Relaxed structures: amorphous P0.7In0.3O2.2 on GaN

The learned potential PET-MAD made the insulator by melting and quenching. DFT then relaxed each cell, the stacks only partly.

A cell of the glass alone (In10O75P24), relaxed in r2SCAN:
109
Lattice="12.0847 -0.2632 0.0688 -0.2632 11.7071 0.2518 0.0688 0.2518 11.8069" pbc="T T T"
O 0.412 3.865 0.167
P 7.654 7.504 0.345
O 11.327 10.964 0.419
O 8.195 2.752 0.486
P 11.905 0.683 0.613
In 0.014 9.351 0.593
O 10.681 1.557 0.75
O 7.765 0.281 0.821
O 10.927 7.36 0.834
O 7.981 8.81 0.964
P 7.692 1.669 1.365
O 9.446 4.922 1.435
O 7.368 6.373 1.373
P 4.872 1.088 1.484
In 1.423 5.134 1.61
O 0.798 1.04 1.696
O 6.152 1.983 1.729
In 6.563 10.243 1.792
O 4.805 11.39 2.135
O 3.722 1.728 2.263
P 8.274 5.37 2.253
O 3.016 4.098 2.352
O 0.746 9.576 2.481
O 8.389 1.686 2.805
O 7.306 4.38 2.79
O 1.605 6.751 2.843
O -0.002 4.218 2.943
P 3.354 2.957 3.274
O 5.999 8.872 3.344
O 8.88 6.311 3.372
O 2.806 8.691 3.736
O 7.632 10.658 3.69
In 0.857 0.842 3.776
O 9.871 3.351 3.831
O 3.972 6.385 3.848
P 1.526 9.615 3.754
O 10.567 11.321 3.803
P 2.685 7.06 3.876
O 2.19 2.4 4.053
O 4.599 3.173 4.076
P 8.746 2.31 4.197
O 1.958 10.994 4.154
P 11.274 4.023 4.269
P 7.002 9.446 4.33
O 6.661 6.414 4.515
O 8.204 8.382 4.543
In 6.083 4.412 4.685
P 8.082 6.828 4.692
O 11.025 5.32 4.92
O 0.591 8.982 4.869
P 10.501 -0.076 4.99
O 9.457 1.228 5.021
O 7.631 2.902 4.956
O 5.859 0.282 5.335
O 11.843 2.974 5.323
O 1.957 6.941 5.296
O 11.815 0.397 5.62
O 6.488 9.593 5.778
O 8.775 6.369 5.912
P 1.098 8.039 6.076
O 9.453 10.687 6.123
O 3.433 4.783 6.494
P 5.704 10.885 6.547
O 5.925 4.812 6.681
O -0.084 7.413 6.676
P 0.198 3.334 6.822
O 2.006 8.834 6.943
O 1.526 2.66 6.954
In 10.446 5.777 7.039
O 4.694 6.983 7.009
O 4.412 10.242 7.028
P 4.638 5.467 7.221
O 0.106 4.762 7.255
O 11.232 2.194 7.662
O 9.428 3.948 7.65
O 6.63 11.085 7.765
In 3.795 8.531 7.98
In 8.626 11.18 7.982
O 11.304 9.469 8.127
In 2.932 3.647 8.186
O 8.992 1.481 8.282
P 9.878 2.713 8.407
O 9.824 7.285 8.379
O 4.396 5.106 8.707
P 10.265 8.682 8.793
O 9.016 9.534 9.171
O 2.601 7.663 9.546
O 3.876 2.327 9.568
O 1.351 3.75 9.609
O 5.118 8.993 9.581
O 10.256 2.992 9.849
O 10.921 8.288 10.345
O 10.779 5.725 10.891
P 4.215 2.821 10.951
P 1.319 3.258 11.009
P 2.511 7.764 11.04
P 5.237 8.758 11.036
O 0.726 1.8 11.07
O 8.854 7.222 11.236
O 6.466 7.711 11.247
O 5.181 3.841 11.309
P 10.464 7.124 11.294
O 1.806 9.052 11.486
O 2.753 3.202 11.639
O 4.032 7.925 11.622
O 1.968 6.525 11.717
O 4.534 1.437 11.781
In 10.214 3.745 11.767
O 5.513 9.946 11.89

A cell of the glass alone (In10O75P24), relaxed in r2SCAN:
109
Lattice="12.4147 0.4466 -0.1042 0.4466 13.256 -0.5008 -0.1042 -0.5008 12.6834" pbc="T T T"
O 0.824 10.979 -0.381
P 8.702 9.571 -0.197
O 11.967 7.436 -0.121
O 7.093 6.801 0.081
P 8.199 5.793 0.244
P 1.311 9.686 0.217
O 5.661 0.499 0.386
O 7.215 9.619 0.525
O 2.862 9.767 0.452
O 9.561 8.963 0.892
O 5.017 10.655 0.992
O 7.166 11.902 1.201
O 11.137 12.167 1.221
O 0.57 9.215 1.444
P 6.511 10.56 1.524
O 7.882 0.723 1.611
P 6.451 0.247 1.655
In 11.294 8.184 1.684
P 3.705 10.136 1.727
O 10.737 1.45 1.805
In 8.906 2.527 1.753
O 8.364 5.631 1.827
P 11.561 13.42 1.948
O 10.824 6.294 2.246
O 3.045 11.322 2.375
O 7.044 3.148 2.649
O 3.976 8.939 2.569
O 0.57 12.957 2.574
O 10.025 3.974 2.663
P 9.686 5.453 2.769
O 5.621 0.546 2.865
O 6.527 10.175 2.95
O 10.678 13.403 3.364
O 11.387 8.882 3.636
In 1.628 11.722 3.804
O 8.264 12.703 3.767
O 6.777 7.424 3.858
O 10.089 10.989 3.856
P 6.7 3.512 4.08
O 6.053 4.965 4.062
P 9.692 12.468 4.068
O 9.281 5.883 4.157
In 5.279 8.908 4.304
O 12.546 11.007 4.439
P 11.338 10.096 4.508
O 5.638 2.605 4.732
P 6.172 6.402 4.824
O 5.222 12.438 4.758
In 6.123 0.635 4.905
O 7.957 3.398 4.942
O 4.784 6.96 5.147
O 3.866 10.356 5.09
O 2.739 12.548 5.286
P 4.071 11.806 5.513
O 9.98 12.808 5.595
O 6.366 9.818 5.931
O 10.923 9.842 5.924
In 8.726 4.995 5.979
O 7.003 6.118 6.067
O 8.346 11.238 6.527
O 10.706 4.576 6.673
P 8.818 12.713 6.682
O 7.288 0.43 6.902
P 7.395 9.992 6.969
O 4.488 11.983 7.018
O 8.309 8.841 7.214
O 10.033 6.808 7.504
In 10.341 8.9 7.691
P 10.831 5.546 7.81
O 8.219 4.12 7.897
O 9.664 12.876 7.969
O 12.339 5.858 8.065
O 12.28 8.415 8.196
O 6.799 10.592 8.295
P 3.983 12.045 8.55
O 2.555 12.24 8.694
P 0.606 6.747 8.818
O 2.05 6.697 8.752
O 9.719 10.525 8.883
O 4.409 10.526 8.989
P 8.623 4.617 9.248
O 10.228 4.941 9.161
O 4.987 13.003 9.187
P 9.617 11.951 9.365
O 5.907 8.594 9.53
P 5.834 10.08 9.5
O 7.907 5.805 9.767
O 8.317 12.397 9.937
O 12.422 6.92 10.195
O 10.803 12.306 10.245
O 8.596 3.392 10.251
O 5.059 5.548 10.382
O 6.203 10.878 10.708
In 6.593 7.077 10.845
O 6.775 1.859 11.035
In 6.045 -0.176 11.096
O 11.25 8.98 11.125
O 8.3 8.28 11.246
P 4.005 6.156 11.275
P 12.188 7.831 11.418
P 7.886 2.744 11.525
O 2.742 5.535 11.634
O 4.521 7.464 11.814
O 1.209 8.058 11.787
In 11.037 11.03 11.89
O 9.383 5.375 12.243
O 9.044 10.491 12.174
O 8.963 2.077 12.34
O 7.297 3.909 12.417

A cell of the glass alone (In10O75P24), relaxed in r2SCAN:
109
Lattice="11.7328 0.4641 0.0783 0.4641 11.7571 -0.0495 0.0783 -0.0495 11.2928" pbc="T T T"
O 7.201 0.627 0.393
O 3.947 6.869 0.721
O 0.967 0.433 0.753
O 9.763 0.599 0.851
In 9.319 5.361 0.976
O 8.701 9.263 1.195
O 4.73 11.58 1.204
O 5.224 2.468 1.45
O 11.264 5.659 1.422
O 1.957 5.106 1.836
O 0.62 2.981 2.043
O 9.533 3.457 2.009
In 11.249 1.632 2.141
P 0.606 4.484 2.141
O 6.471 10.165 2.331
In 2.729 6.914 2.423
P 5.353 11.295 2.49
O 7.441 2.243 2.593
P 5.886 2.239 2.755
O 8.627 6.055 2.789
O 6.923 7.789 2.795
O 4.109 8.412 3.051
O 5.649 0.696 3.224
P 8.822 2.811 3.198
O 1.064 8.118 3.239
P 7.123 9.216 3.401
O 0.907 11.692 3.544
O 9.685 1.624 3.575
P 7.437 6.452 3.57
O 4.383 10.784 3.629
O 0.308 4.948 3.671
O 5.427 3.037 3.929
O 6.323 5.534 3.903
O 8.406 9.591 3.997
P 4.449 9.272 4.217
O 8.448 3.761 4.304
O 3.05 6.209 4.377
P 0.521 8.374 4.61
O 6.019 9.215 4.55
O 7.94 7.096 4.938
O 10.77 8.737 4.904
P 1.004 11.374 4.986
O 0.447 2.798 5.052
P 0.24 4.243 5.09
O 0.954 9.789 5.177
In 6.701 3.713 5.45
O 3.77 9.128 5.515
O 7.445 1.57 5.568
P 2.308 6.245 5.672
O 1.184 7.397 5.654
O 1.681 0.079 5.848
O 10.761 5.358 5.808
O 10.885 0.504 5.867
O 1.501 4.926 5.886
In 9.212 9.271 6.141
O 7.942 10.889 6.287
P 7.376 6.784 6.436
O 4.463 0.768 6.536
O 9.896 2.845 6.471
O 5.903 7.006 6.528
P 7.604 0.586 6.668
O 7.755 5.299 6.655
P 10.296 1.507 6.916
O 3.107 6.479 6.909
O 5.498 3.065 7.048
O 8.284 7.735 7.196
O 9.026 0.737 7.412
P 5.197 1.661 7.54
In 9.807 4.752 7.544
In 4.283 8.113 7.504
In 3.289 11.83 7.623
O 6.63 0.935 7.841
O 1.828 1.967 7.887
O 3.07 9.786 7.954
O 10.067 9.953 7.988
O 11.25 1.477 8.155
O 10.628 6.609 8.329
O 11.572 3.967 8.507
O 5.886 9.033 8.502
P 0.546 2.209 8.6
O 0.733 7.821 8.636
O 8.43 3.789 8.76
O 4.445 1.499 8.851
P 11.799 7.023 9.164
P 10.302 10.273 9.432
O 3.821 7.31 9.484
In 1.815 9.504 9.536
O 11.672 10.784 9.772
O 2.504 11.582 9.756
P 6.135 9.512 9.903
O 6.489 2.724 10.004
O 9.273 11.341 9.956
O 0.678 1.907 10.134
P 7.884 3.269 10.075
O 5.96 10.974 10.08
O 0.532 5.813 10.242
O 7.598 9.011 10.233
O 10.041 8.962 10.287
O 8.905 2.036 10.394
P 1.802 0.933 10.863
In 5.196 1.244 10.919
P 3.913 7.832 10.896
O 5.268 8.719 10.982
O 3.048 1.715 11.113
O 8.826 7.009 11.139
P 8.684 0.688 11.209
O 8.022 4.286 11.188
P 8.768 8.512 11.206
O 2.728 8.769 11.224

A cell of the glass alone (In10O75P24), relaxed in r2SCAN:
109
Lattice="11.7153 0.2522 -0.1365 0.2522 11.3375 0.0022 -0.1365 0.0022 12.0282" pbc="T T T"
O 8.428 8.648 -0.075
P 5.12 7.949 -0.001
O 2.978 0.437 0.089
O 9.947 6.624 0.229
P 2.302 1.747 0.328
O 8.87 3.615 0.429
P 2.45 6.558 0.378
O 1.241 7.432 0.642
O 3.703 7.547 0.562
O 5.723 0.869 0.681
O 11.267 10.143 0.741
O 6.181 7.392 0.909
O 8.14 1.37 1.277
O 2.581 5.469 1.428
P 8.884 2.733 1.625
P 6.767 0.623 1.689
O 2.475 2.186 1.837
In 7.733 8.525 1.904
O 7.363 10.583 2.115
P 10.878 9.765 2.16
O 10.17 2.476 2.31
O 9.863 8.651 2.312
O 7.854 3.395 2.699
O 0.618 9.023 2.912
O 6.362 1.473 3.044
O 10.473 10.953 2.996
P 1.811 2.325 3.265
O 4.39 6.778 3.316
In 2.543 5.638 3.419
O 0.804 1.251 3.49
O 1.423 3.748 3.486
O 6.668 7.894 3.653
P 7.348 2.4 3.83
In 10.567 1.293 4.131
O 3.109 1.958 4.147
O 1.115 6.909 4.183
P 5.494 7.161 4.265
P 1.118 8.417 4.261
O 8.456 1.732 4.523
O 3.7 4.552 4.719
O 6.241 5.7 4.711
O 2.442 8.981 4.701
O 6.454 3.27 4.751
O 9.204 9.114 5.057
O 11.778 9.157 5.163
O 6.849 10.924 5.338
O 9.891 6.665 5.39
O 10.926 2.749 5.578
O 4.99 7.674 5.593
P 3.212 1.507 5.672
P 6.446 4.567 5.704
O 4.735 1.218 5.779
P 10.458 9.748 5.787
O 10.56 11.217 5.836
O 2.238 0.525 6.1
P 9.257 7.784 6.073
P 3.643 4.334 6.193
P 5.855 11.252 6.345
O 3.074 2.894 6.492
O 5.195 4.255 6.604
O 7.626 4.65 6.579
In 3.486 8.82 6.566
O 4.806 10.3 6.82
O 7.994 7.624 6.864
O 2.935 5.348 6.998
O 10.29 8.778 7.01
P 10.965 2.76 7.067
O 11.62 4.133 7.482
O 9.451 2.804 7.616
O 6.151 0.6 7.66
O 11.649 1.626 7.749
O 1.911 9.438 7.791
O 10.047 5.974 8.137
In 7.99 6.053 8.28
O 8.679 10.914 8.339
O 3.972 7.549 8.395
P 11.338 5.328 8.533
O 0.775 6.021 8.533
O 5.986 6.169 8.642
P 7.231 0.268 8.798
O 7.589 1.876 9.04
O 6.185 8.736 8.956
P 8.895 2.665 9.101
In 2.753 5.959 9.087
P 5.401 7.515 9.084
P 2.108 9.724 9.286
O 1.999 2.328 9.391
O 3.72 4.149 9.513
O 8.458 4.075 9.516
O 3.401 10.449 9.545
In 0.296 1.277 9.942
O 11.27 4.645 9.916
O 0.861 10.535 9.909
O 4.429 1.811 9.953
O 9.94 2.088 10.023
P 3.297 2.799 10.028
O 1.928 8.409 10.09
O 6.767 11.23 10.06
O 8.379 6.66 10.317
O 10.268 8.317 10.409
O 4.983 7.193 10.635
In 4.847 11.269 10.893
In 9.594 4.923 11.122
O 2.34 5.886 11.075
P 9.175 7.648 11.248
In 0.273 8.817 11.34
O 2.931 2.932 11.633
O 5.036 9.436 11.896
O 0.694 1.764 11.975

A cell of the glass alone (In10O75P24), relaxed in r2SCAN:
109
Lattice="11.7546 0.0217 0.1026 0.0217 11.3484 0.1693 0.1026 0.1693 11.7943" pbc="T T T"
O 8.207 0.901 0.132
O 0.97 0.088 0.253
P 7.635 4.874 0.544
In 10.214 6.858 0.542
O 8.267 3.495 0.664
O 11.728 8.251 0.854
O 11.463 5.236 1.015
O 2.4 8.908 1.091
O 5.945 1.203 1.328
O 10.729 2.217 1.461
In 2.672 11.046 1.503
P 1.225 8.104 1.56
O 1.604 6.605 1.87
O 6.821 8.547 1.949
O 3.545 1.658 2.056
O 1.607 4.075 2.082
P 0.662 5.261 2.097
O 7.446 5.38 2.059
O 5.249 3.47 2.391
O 9.413 6.977 2.438
P 11.052 1.224 2.507
P 5.043 2.023 2.454
O 10.278 11.14 2.477
O 0.731 1.049 2.789
O 0.806 8.742 2.993
P 8.416 6.078 3.129
O 3.49 10.434 3.243
O 5.084 7.296 3.301
P 6.377 8.136 3.287
O 7.849 0.22 3.378
In 2.179 2.632 3.497
O 11.747 5.523 3.529
P 9.29 0.073 3.559
O 5.382 1.318 3.751
O 10.116 1.426 3.849
O 7.451 6.998 3.948
O 9.018 5.03 4.037
O 2.487 7.49 4.377
P 1.389 8.464 4.434
O 6.363 9.193 4.389
O 2.631 0.918 4.7
O 2.926 4.563 4.674
P 3.111 10.846 4.669
In 4.239 6.191 4.75
O 9.695 10.333 4.798
O 1.823 9.906 4.978
In 6.118 11.139 5.104
O 0.964 3.248 5.155
O 0.182 8.195 5.309
In 10.761 5.075 5.35
O 4.201 10.425 5.624
P 1.837 4.367 5.812
O 5.652 5.059 5.81
O 0.925 5.562 6.052
O 8.28 8.702 6.123
O 9.626 6.623 6.226
P 8.972 10.119 6.245
O 7.863 11.113 6.362
O 4.097 7.295 6.53
O 5.408 1.08 6.936
P 8.51 7.334 6.867
P 6.535 5.086 7.033
O 7.132 6.708 6.968
O 2.632 4.029 7.071
O 7.68 4.179 7.121
O 10.535 4.085 7.238
In 0.298 9.084 7.159
O 10.078 10.076 7.231
O 0.844 11.021 7.32
O 2.333 8.742 7.711
O 3.102 0.45 7.766
P 3.46 7.774 7.761
O 1.092 1.981 7.97
P 1.545 0.575 8.076
P 4.507 1.11 8.092
O 5.701 5.195 8.349
O 8.924 7.816 8.311
O 11.455 7.507 8.352
O 4.639 8.441 8.621
P 10.585 4.306 8.723
O 3.032 6.534 8.652
O 4.262 2.395 8.871
In 2.061 3.529 9.006
O 9.864 5.728 9.09
P 10.185 7.244 9.114
O 0.217 4.46 9.225
O 5.097 11.33 9.318
O 9.695 3.357 9.513
O 1.442 11.408 9.744
In 5.583 4.001 9.995
O 6.759 8.021 10.006
P 5.326 8.139 10.007
O 3.499 4.718 10.213
P 3.127 6.228 10.212
O 10.153 7.89 10.45
O 11.168 1.255 10.596
O 4.501 6.952 10.631
O 6.36 2.221 10.738
O 1.745 2.299 10.716
P 0.885 1.053 10.769
P 4.984 10.912 10.807
O 1.955 6.654 10.947
O 4.757 9.377 10.86
O 3.88 0.247 11.377
In 9.752 2.539 11.409
O 6.382 11.141 11.437
O 8.655 6.014 11.637
O 6.375 4.993 11.654
P 6.837 1.259 11.796

A cell of the glass alone (In10O75P24), relaxed in r2SCAN:
109
Lattice="12.2342 -0.128 -0.1287 -0.128 12.2605 -0.2973 -0.1287 -0.2973 12.0548" pbc="T T T"
O 10.84 11.407 -0.367
O 11.642 9.058 -0.345
O 9.791 4.576 -0.142
P 7.77 10.354 -0.078
O 9.205 9.596 0.013
O 10.222 1.47 0.341
O 0.018 4.541 0.311
O 7.947 11.756 0.398
In 7.887 4.969 0.526
O 6.978 9.445 0.934
O 7.438 2.905 1.009
O 3.031 9.809 0.997
O 2.307 4.423 1.11
O 6.344 6.139 1.328
O 4.111 12 1.628
In 8.864 1.085 1.876
O 5.101 2.988 1.942
P 2.932 11.098 1.96
O 1.522 11.623 1.968
P 6.527 2.641 2.242
O 8.846 5.145 2.406
P 6.907 9.212 2.517
In 3.696 4.311 2.569
O 5.655 8.247 2.555
O 6.808 1.192 2.664
P 5.803 6.634 2.667
O 9.664 11.909 2.739
O 4.347 6.194 2.848
O 8.142 8.511 2.976
O 9.414 2.723 3.134
O 6.597 10.539 3.139
O 7.08 3.603 3.386
O 3.211 10.573 3.401
P 8.684 4.013 3.457
In 5.095 11.928 3.567
O 6.651 6.329 3.863
O 0.348 9.419 3.906
P 10.274 11.537 4.051
O 2.923 3.424 4.211
O 10.674 7.575 4.177
O 10.217 9.985 4.189
In 1.309 11.329 4.215
In 8.683 6.813 4.277
O 4.684 1.619 4.366
P 11.361 8.867 4.57
O 11.758 -0.179 4.652
O 2.237 1.058 4.728
P 3.318 2.082 4.829
O 8.955 4.685 4.772
O 9.389 -0.21 5.49
O 4.689 11.381 5.557
O 5.8 9.071 5.785
O 7.031 11.347 5.963
O 11.683 8.978 6.05
O 8.085 7.19 6.193
P 5.608 10.422 6.315
P 8.486 11.291 6.344
O 1.692 11.361 6.329
O 3.492 2.49 6.4
O 9.055 9.963 6.634
O 5.756 1.613 7.351
P 4.34 1.813 7.542
P 8.267 7.386 7.665
P 2.002 0.024 7.775
In 10.734 9.283 7.832
O 5.461 10.575 7.839
O 8.762 0.022 7.87
O 3.521 0.511 7.934
O 1.134 1.222 7.936
O 10.987 11.415 7.967
O 9.745 7.443 8.057
O 10.614 1.633 8.346
O 7.688 5.996 8.337
O 7.452 8.482 8.291
P 10.15 0.247 8.614
O 1.293 3.97 8.6
O 3.07 9.223 8.588
O 3.993 2.785 8.77
O 1.707 11.419 8.801
O 5.759 4.573 8.854
O 1.238 6.507 8.956
O 3.394 5.188 9.062
O 0.534 9.217 9.129
In 5.628 9.054 9.243
P 1.919 9.908 9.195
P 1.82 5.173 9.293
In 0.189 2.365 9.432
P 6.618 5.819 9.456
P 4.436 4.074 9.552
O 5.654 6.953 9.613
O 10.037 9.574 9.796
O 11.163 3.8 9.949
O 9.637 0.117 10.139
In 0.366 7.546 10.607
O 7.042 9.904 10.632
O 11.982 0.684 10.742
O 7.303 5.339 10.692
O 2.165 10.161 10.767
O 1.686 5.132 10.906
O 4.494 3.9 10.993
O 11.14 6.091 11.016
O 4.439 9.09 11.088
O 1.528 2.669 11.153
P 10.939 4.592 11.204
P 10.384 9.619 11.238
P 10.683 0.288 11.343
O 2.264 7.766 11.45
P 3.029 9.066 11.566
P 1.374 3.927 11.929
